Relaxed structures: ZrSe2 on InSe

In the stack, the two sheets are strained by up to about 3% to share a cell.

The stack (In24Se50Zr13), relaxed in r2SCAN+rVV10:
87
Lattice="13.7927 0 0 6.8963 11.9448 0 0 0 25.9242" pbc="T T F"
Se 2.298 0.001 6.987
Se 9.196 0 6.987
Se 5.747 1.991 6.986
Se 12.643 1.99 6.987
Se 2.298 3.981 6.987
Se 9.195 3.981 6.986
Se 5.747 5.972 6.986
Se 12.643 5.972 6.987
Se 9.195 7.964 6.986
Se 16.092 7.963 6.987
Se 5.748 9.954 6.987
Se 12.643 9.954 6.987
In 0 0 8.279
In 6.897 0.001 8.277
In 3.449 1.991 8.278
In 10.344 1.991 8.279
In 6.897 3.982 8.278
In 13.792 3.981 8.279
In 3.449 5.972 8.278
In 10.343 5.972 8.278
In 6.896 7.963 8.278
In 13.793 7.963 8.276
In 10.344 9.954 8.277
In 17.242 9.953 8.278
In -0.001 0.001 11.068
In 6.9 0.005 11.059
In 3.449 1.992 11.065
In 10.347 1.993 11.065
In 6.898 3.984 11.064
In 13.792 3.977 11.065
In 3.451 5.967 11.062
In 10.339 5.972 11.062
In 6.894 7.962 11.064
In 13.792 7.96 11.057
In 10.339 9.957 11.061
In 17.246 9.952 11.062
Se 12.634 5.973 12.348
Se 16.09 7.955 12.344
Se 12.646 9.958 12.335
Se 2.302 0.007 12.36
Se 5.753 1.994 12.356
Se 12.642 1.989 12.367
Se 9.194 3.982 12.363
Se 16.088 3.981 12.362
Se 5.747 5.97 12.363
Se 9.192 7.969 12.354
Se 5.749 9.951 12.363
Se 16.098 11.939 12.351
Se 8.26 0.48 15.809
Se 4.547 1.39 15.803
Se 14.634 2.312 15.793
Se 10.923 3.233 15.794
Se 7.204 4.151 15.795
Se 3.496 5.074 15.798
Se 13.582 5.989 15.812
Se 9.864 6.902 15.804
Se 6.146 7.83 15.795
Se 16.224 8.756 15.815
Se 12.51 9.66 15.824
Se 8.796 10.578 15.801
Se 18.874 11.506 15.794
Zr 0.309 0.171 17.351
Zr 10.39 1.089 17.353
Zr 6.675 2.008 17.356
Zr 2.961 2.927 17.354
Zr 13.043 3.845 17.353
Zr 9.328 4.763 17.354
Zr 5.616 5.684 17.353
Zr 15.697 6.602 17.359
Zr 11.981 7.518 17.361
Zr 8.267 8.438 17.355
Zr 18.348 9.361 17.355
Zr 14.633 10.278 17.363
Zr 10.917 11.197 17.358
Se 2.428 0.783 18.909
Se 12.511 1.701 18.908
Se 8.798 2.622 18.908
Se 5.083 3.541 18.907
Se 15.166 4.456 18.909
Se 11.451 5.372 18.91
Se 7.736 6.294 18.907
Se 17.82 7.217 18.908
Se 14.105 8.132 18.913
Se 10.386 9.049 18.911
Se 6.676 9.972 18.908
Se 16.757 10.894 18.912
Se 13.039 11.811 18.912
